Relaxed structures from a DFT study of CHNH adsorbed on Co/Si-terminated CoSi(100)

They can include metastable forms and reference structures, such as a clean host or a free molecule. Learned potentials proposed many of the starting structures, and made any amorphous part.

A slab (CCo48H2NSi48), relaxed in rev-vdW-DF2 with the first 48 atoms held:
100
Lattice="12.4992 0 0 -3.1248 9.3744 0 0 0 22.5" pbc="T T F"
Co 0 2.219 6
Co 6.25 2.219 6
Co 3.125 5.344 6
Co 9.374 5.344 6
Co 0 8.469 6
Co 6.25 8.469 6
Si 0.983 0 6.055
Si 7.232 0 6.055
Si 4.107 3.125 6.055
Si 10.357 3.125 6.055
Si 0.983 6.25 6.055
Si 7.232 6.25 6.055
Si 4.687 0.58 6.874
Si 10.937 0.58 6.874
Co 2.468 1.562 6.929
Co 8.718 1.562 6.929
Si 1.562 3.704 6.874
Si 7.812 3.704 6.874
Co -0.657 4.687 6.929
Co 5.593 4.687 6.929
Si -1.562 6.829 6.874
Si 4.687 6.829 6.874
Co 2.468 7.812 6.929
Co 8.718 7.812 6.929
Co 4.687 2.468 8.21
Co 10.937 2.468 8.21
Co 1.562 5.593 8.21
Co 7.812 5.593 8.21
Co -1.562 8.718 8.21
Co 4.687 8.718 8.21
Si 0.58 1.562 8.264
Si 6.829 1.562 8.264
Si 3.704 4.687 8.264
Si 9.954 4.687 8.264
Si 0.58 7.812 8.264
Si 6.829 7.812 8.264
Co 5.344 0 9.139
Co 11.594 0 9.139
Si 3.125 0.983 9.084
Si 9.374 0.983 9.084
Co 2.219 3.125 9.139
Co 8.469 3.125 9.139
Si 0 4.107 9.084
Si 6.25 4.107 9.084
Co -0.906 6.25 9.139
Co 5.344 6.25 9.139
Si 3.125 7.232 9.084
Si 9.374 7.232 9.084
Co 0.009 2.216 10.427
Co 6.262 2.215 10.423
Co 3.136 5.347 10.422
Co 9.386 5.343 10.425
Co 0.017 8.476 10.422
Co 6.266 8.468 10.427
Si 0.986 0.001 10.5
Si 7.231 0.004 10.493
Si 4.107 3.113 10.491
Si 10.355 3.123 10.495
Si 7.235 6.249 10.496
Si 0.983 6.257 10.492
Si 4.704 0.552 11.335
Si 10.945 0.572 11.308
Co 2.471 1.541 11.315
Co 8.73 1.534 11.315
Si 1.56 3.706 11.288
Si 7.815 3.689 11.304
Co -0.646 4.668 11.303
Co 5.607 4.653 11.305
Si -1.554 6.829 11.3
Si 4.699 6.815 11.301
Co 2.487 7.795 11.321
Co 8.745 7.79 11.312
Co 4.703 2.446 12.595
Co 10.982 2.492 12.613
Co 1.614 5.623 12.605
Co 7.858 5.609 12.612
Co 4.742 8.731 12.6
Co -1.491 8.755 12.627
Si 3.748 4.663 12.847
Si 0.623 7.813 12.845
Si 6.868 7.795 12.842
Si 6.843 1.523 12.885
Si 0.609 1.556 12.866
Si 9.985 4.674 12.852
Co 2.196 3.12 13.378
Co 8.456 3.071 13.403
Co -0.908 6.21 13.397
Co 5.357 6.184 13.397
Co 8.465 9.323 13.415
Si 9.469 0.946 13.472
Si 6.334 4.041 13.46
Si 0.088 4.088 13.457
Si 3.252 7.158 13.482
Si 9.48 7.202 13.466
Co 2.282 9.218 13.53
Si 3.136 1.002 13.582
C 4.729 0.062 15.238
N 3.531 0.621 15.334
H 3.056 0.799 16.225
H 2.088 9.138 16.184

A slab (CCo48H2NSi48), relaxed in rev-vdW-DF2 with the first 48 atoms held:
100
Lattice="12.4992 0 0 -3.1248 9.3744 0 0 0 22.5" pbc="T T F"
Co 0 2.219 6
Co 6.25 2.219 6
Co 3.125 5.344 6
Co 9.374 5.344 6
Co 0 8.469 6
Co 6.25 8.469 6
Si 0.983 0 6.055
Si 7.232 0 6.055
Si 4.107 3.125 6.055
Si 10.357 3.125 6.055
Si 0.983 6.25 6.055
Si 7.232 6.25 6.055
Si 4.687 0.58 6.874
Si 10.937 0.58 6.874
Co 2.468 1.562 6.929
Co 8.718 1.562 6.929
Si 1.562 3.704 6.874
Si 7.812 3.704 6.874
Co -0.657 4.687 6.929
Co 5.593 4.687 6.929
Si -1.562 6.829 6.874
Si 4.687 6.829 6.874
Co 2.468 7.812 6.929
Co 8.718 7.812 6.929
Co 4.687 2.468 8.21
Co 10.937 2.468 8.21
Co 1.562 5.593 8.21
Co 7.812 5.593 8.21
Co -1.562 8.718 8.21
Co 4.687 8.718 8.21
Si 0.58 1.562 8.264
Si 6.829 1.562 8.264
Si 3.704 4.687 8.264
Si 9.954 4.687 8.264
Si 0.58 7.812 8.264
Si 6.829 7.812 8.264
Co 5.344 0 9.139
Co 11.594 0 9.139
Si 3.125 0.983 9.084
Si 9.374 0.983 9.084
Co 2.219 3.125 9.139
Co 8.469 3.125 9.139
Si 0 4.107 9.084
Si 6.25 4.107 9.084
Co -0.906 6.25 9.139
Co 5.344 6.25 9.139
Si 3.125 7.232 9.084
Si 9.374 7.232 9.084
Co 0.017 2.233 10.431
Co 6.266 2.218 10.425
Co 3.133 5.34 10.422
Co 9.386 5.342 10.424
Co 0.017 8.467 10.415
Co 6.258 8.468 10.426
Si 4.112 3.124 10.491
Si 10.361 3.134 10.5
Si 0.975 6.243 10.513
Si 7.231 6.25 10.494
Si -2.14 9.373 10.481
Si 4.106 9.373 10.497
Si 4.699 0.562 11.3
Si 10.941 0.577 11.303
Co 2.489 1.521 11.302
Co 8.737 1.539 11.31
Si 1.586 3.691 11.295
Si 7.821 3.7 11.302
Co 5.611 4.662 11.309
Si -1.556 6.831 11.29
Si 4.688 6.818 11.301
Co 2.474 7.779 11.32
Co 8.724 7.8 11.299
Co -0.646 4.674 11.374
Co 4.747 2.483 12.6
Co 10.993 2.488 12.61
Co 1.58 5.578 12.63
Co 7.863 5.628 12.616
Co -1.517 8.733 12.591
Co 4.732 8.734 12.612
Si 0.618 1.546 12.843
Si 3.731 4.673 12.843
Si 9.984 4.687 12.836
Si 6.858 7.801 12.845
Si 6.872 1.549 12.852
Si 0.606 7.771 12.904
Co 2.269 3.042 13.374
Co 8.47 3.084 13.401
Co 5.336 6.197 13.403
Co 2.223 9.318 13.398
Co 8.457 9.336 13.421
Si 3.24 0.918 13.454
Si 9.468 0.96 13.472
Si 6.356 4.073 13.467
Co -0.975 6.241 13.542
Si 3.21 7.183 13.47
Si 9.441 7.231 13.461
Si 0.154 3.963 13.579
C -0.894 5.472 15.236
N -0.369 4.262 15.31
H -0.289 3.717 16.175
H -1.254 5.922 16.178

A slab (CCo48H2NSi48), relaxed in rev-vdW-DF2 with the first 48 atoms held:
100
Lattice="12.4992 0 0 -3.1248 9.3744 0 0 0 22.5" pbc="T T F"
Co 0 2.219 6
Co 6.25 2.219 6
Co 3.125 5.344 6
Co 9.374 5.344 6
Co 0 8.469 6
Co 6.25 8.469 6
Si 0.983 0 6.055
Si 7.232 0 6.055
Si 4.107 3.125 6.055
Si 10.357 3.125 6.055
Si 0.983 6.25 6.055
Si 7.232 6.25 6.055
Si 4.687 0.58 6.874
Si 10.937 0.58 6.874
Co 2.468 1.562 6.929
Co 8.718 1.562 6.929
Si 1.562 3.704 6.874
Si 7.812 3.704 6.874
Co -0.657 4.687 6.929
Co 5.593 4.687 6.929
Si -1.562 6.829 6.874
Si 4.687 6.829 6.874
Co 2.468 7.812 6.929
Co 8.718 7.812 6.929
Co 4.687 2.468 8.21
Co 10.937 2.468 8.21
Co 1.562 5.593 8.21
Co 7.812 5.593 8.21
Co -1.562 8.718 8.21
Co 4.687 8.718 8.21
Si 0.58 1.562 8.264
Si 6.829 1.562 8.264
Si 3.704 4.687 8.264
Si 9.954 4.687 8.264
Si 0.58 7.812 8.264
Si 6.829 7.812 8.264
Co 5.344 0 9.139
Co 11.594 0 9.139
Si 3.125 0.983 9.084
Si 9.374 0.983 9.084
Co 2.219 3.125 9.139
Co 8.469 3.125 9.139
Si 0 4.107 9.084
Si 6.25 4.107 9.084
Co -0.906 6.25 9.139
Co 5.344 6.25 9.139
Si 3.125 7.232 9.084
Si 9.374 7.232 9.084
Co 0.018 2.227 10.412
Co 6.257 2.215 10.422
Co 3.135 5.331 10.424
Co 9.383 5.339 10.423
Co 0.019 8.489 10.429
Co 6.264 8.47 10.422
Si 0.986 0.026 10.506
Si 7.237 0.006 10.491
Si 4.096 3.115 10.509
Si 10.363 3.118 10.501
Si 0.985 6.248 10.474
Si 7.233 6.248 10.489
Si 4.707 0.575 11.293
Si 10.954 0.577 11.301
Co 8.753 1.543 11.311
Si 1.561 3.684 11.335
Si 7.816 3.695 11.297
Co -0.657 4.681 11.286
Co 5.608 4.657 11.308
Si -1.567 6.839 11.29
Si 4.697 6.816 11.291
Co 2.488 7.772 11.293
Co 8.732 7.792 11.301
Co 2.443 1.555 11.437
Co 4.72 2.478 12.621
Co 11.029 2.485 12.647
Co 1.599 5.621 12.588
Co 7.853 5.611 12.606
Co -1.512 8.741 12.609
Co 4.738 8.733 12.593
Si 6.868 1.556 12.839
Si 3.731 4.675 12.816
Si 9.982 4.686 12.839
Si 0.624 7.791 12.844
Si 6.847 7.779 12.82
Si 0.6 1.513 13.069
Co 8.469 3.079 13.398
Si 0.016 4.171 13.433
Co -0.937 6.245 13.404
Co 5.335 6.188 13.4
Co 2.285 9.296 13.366
Co 8.416 9.292 13.406
Si 3.337 0.813 13.547
Si 9.466 0.951 13.474
Si 6.35 4.064 13.467
Si 3.233 7.174 13.453
Si 9.456 7.206 13.463
Co 2.202 3.211 13.6
N 1.236 1.961 14.81
C 2.579 1.732 14.971
H 0.676 2.364 15.569
H 3.062 2.008 15.914

A slab (CCo48H2NSi48), relaxed in rev-vdW-DF2 with the first 48 atoms held:
100
Lattice="12.4992 0 0 -3.1248 9.3744 0 0 0 22.5" pbc="T T F"
Co 0 2.219 6
Co 6.25 2.219 6
Co 3.125 5.344 6
Co 9.374 5.344 6
Co 0 8.469 6
Co 6.25 8.469 6
Si 0.983 0 6.055
Si 7.232 0 6.055
Si 4.107 3.125 6.055
Si 10.357 3.125 6.055
Si 0.983 6.25 6.055
Si 7.232 6.25 6.055
Si 4.687 0.58 6.874
Si 10.937 0.58 6.874
Co 2.468 1.562 6.929
Co 8.718 1.562 6.929
Si 1.562 3.704 6.874
Si 7.812 3.704 6.874
Co -0.657 4.687 6.929
Co 5.593 4.687 6.929
Si -1.562 6.829 6.874
Si 4.687 6.829 6.874
Co 2.468 7.812 6.929
Co 8.718 7.812 6.929
Co 4.687 2.468 8.21
Co 10.937 2.468 8.21
Co 1.562 5.593 8.21
Co 7.812 5.593 8.21
Co -1.562 8.718 8.21
Co 4.687 8.718 8.21
Si 0.58 1.562 8.264
Si 6.829 1.562 8.264
Si 3.704 4.687 8.264
Si 9.954 4.687 8.264
Si 0.58 7.812 8.264
Si 6.829 7.812 8.264
Co 5.344 0 9.139
Co 11.594 0 9.139
Si 3.125 0.983 9.084
Si 9.374 0.983 9.084
Co 2.219 3.125 9.139
Co 8.469 3.125 9.139
Si 0 4.107 9.084
Si 6.25 4.107 9.084
Co -0.906 6.25 9.139
Co 5.344 6.25 9.139
Si 3.125 7.232 9.084
Si 9.374 7.232 9.084
Co 0.013 2.209 10.426
Co 6.261 2.214 10.422
Co 3.138 5.343 10.423
Co 9.395 5.362 10.427
Co 0.011 8.465 10.421
Co 6.269 8.475 10.422
Si 4.109 3.124 10.488
Si 10.361 3.124 10.477
Si 0.988 6.255 10.491
Si 7.237 6.267 10.501
Si -2.152 9.369 10.504
Si 4.112 9.37 10.494
Si 4.691 0.572 11.298
Si 10.939 0.566 11.33
Co 2.483 1.537 11.309
Co 8.723 1.556 11.288
Si 1.571 3.695 11.296
Si 7.811 3.707 11.29
Co -0.636 4.652 11.297
Co 5.61 4.669 11.303
Si -1.536 6.824 11.286
Si 4.697 6.821 11.309
Co 2.497 7.793 11.313
Co 8.692 7.799 11.43
Co 4.728 2.488 12.604
Co 10.973 2.498 12.595
Co 1.608 5.613 12.6
Co 7.864 5.6 12.605
Co -1.533 8.73 12.609
Co 4.751 8.739 12.627
Si 0.613 1.568 12.822
Si 6.856 1.56 12.835
Si 3.721 4.657 12.815
Si 0.614 7.809 12.844
Si 10.001 4.66 12.852
Si 6.823 7.757 13.007
Si 9.398 1.021 13.443
Co 2.209 3.071 13.409
Co 8.444 3.105 13.407
Co -0.861 6.186 13.377
Co 5.287 6.158 13.428
Co 2.216 9.333 13.399
Si 3.222 0.943 13.47
Si 0.102 4.062 13.462
Si 6.333 4.07 13.465
Si 9.567 7.077 13.504
Si 3.207 7.209 13.485
Co 11.584 0.069 13.551
C 7.445 8.246 14.757
N 8.779 7.936 14.921
H 6.847 8.556 15.62
H 9.257 8.145 15.804

A slab (CCo48H2NSi48), relaxed in rev-vdW-DF2 with the first 48 atoms held:
100
Lattice="12.4992 0 0 -3.1248 9.3744 0 0 0 22.5" pbc="T T F"
Co 0 2.219 6
Co 6.25 2.219 6
Co 3.125 5.344 6
Co 9.374 5.344 6
Co 0 8.469 6
Co 6.25 8.469 6
Si 0.983 0 6.055
Si 7.232 0 6.055
Si 4.107 3.125 6.055
Si 10.357 3.125 6.055
Si 0.983 6.25 6.055
Si 7.232 6.25 6.055
Si 4.687 0.58 6.874
Si 10.937 0.58 6.874
Co 2.468 1.562 6.929
Co 8.718 1.562 6.929
Si 1.562 3.704 6.874
Si 7.812 3.704 6.874
Co -0.657 4.687 6.929
Co 5.593 4.687 6.929
Si -1.562 6.829 6.874
Si 4.687 6.829 6.874
Co 2.468 7.812 6.929
Co 8.718 7.812 6.929
Co 4.687 2.468 8.21
Co 10.937 2.468 8.21
Co 1.562 5.593 8.21
Co 7.812 5.593 8.21
Co -1.562 8.718 8.21
Co 4.687 8.718 8.21
Si 0.58 1.562 8.264
Si 6.829 1.562 8.264
Si 3.704 4.687 8.264
Si 9.954 4.687 8.264
Si 0.58 7.812 8.264
Si 6.829 7.812 8.264
Co 5.344 0 9.139
Co 11.594 0 9.139
Si 3.125 0.983 9.084
Si 9.374 0.983 9.084
Co 2.219 3.125 9.139
Co 8.469 3.125 9.139
Si 0 4.107 9.084
Si 6.25 4.107 9.084
Co -0.906 6.25 9.139
Co 5.344 6.25 9.139
Si 3.125 7.232 9.084
Si 9.374 7.232 9.084
Co 0.018 2.227 10.425
Co 6.27 2.219 10.424
Co 3.133 5.333 10.425
Co 9.384 5.344 10.427
Co 0.012 8.473 10.42
Co 6.26 8.465 10.425
Si 0.985 0.009 10.49
Si 4.109 3.125 10.487
Si 10.359 3.13 10.498
Si 0.982 6.234 10.49
Si 7.23 6.248 10.495
Si 4.111 9.371 10.495
Si 4.708 0.565 11.295
Si 10.941 0.578 11.298
Co 2.496 1.546 11.325
Co 8.743 1.541 11.31
Si 7.821 3.698 11.306
Co -0.659 4.674 11.319
Co 5.606 4.656 11.312
Si -1.568 6.841 11.287
Si 4.688 6.809 11.303
Co 2.482 7.774 11.3
Co 8.726 7.796 11.303
Si 1.575 3.668 11.363
Co 4.757 2.48 12.593
Co 10.994 2.501 12.619
Co 1.569 5.573 12.597
Co 7.854 5.618 12.615
Co 4.731 8.726 12.611
Co -1.516 8.76 12.606
Si 6.877 1.542 12.846
Si 0.606 1.564 12.806
Si 0.624 7.794 12.839
Si 3.706 4.631 12.857
Si 9.979 4.692 12.873
Si 6.854 7.792 12.851
Co 8.467 3.076 13.411
Co 5.322 6.183 13.405
Co -0.946 6.278 13.379
Co 2.245 9.305 13.388
Co 8.455 9.336 13.4
Si 3.275 0.891 13.47
Si 9.472 0.951 13.466
Co 2.307 2.93 13.543
Si 6.348 4.065 13.467
Si 3.201 7.156 13.456
Si 9.453 7.224 13.459
Si -0.052 4.165 13.585
N 1.609 3.18 15.3
C 0.436 3.736 15.371
H 2.055 2.885 16.178
H -0.067 3.915 16.333
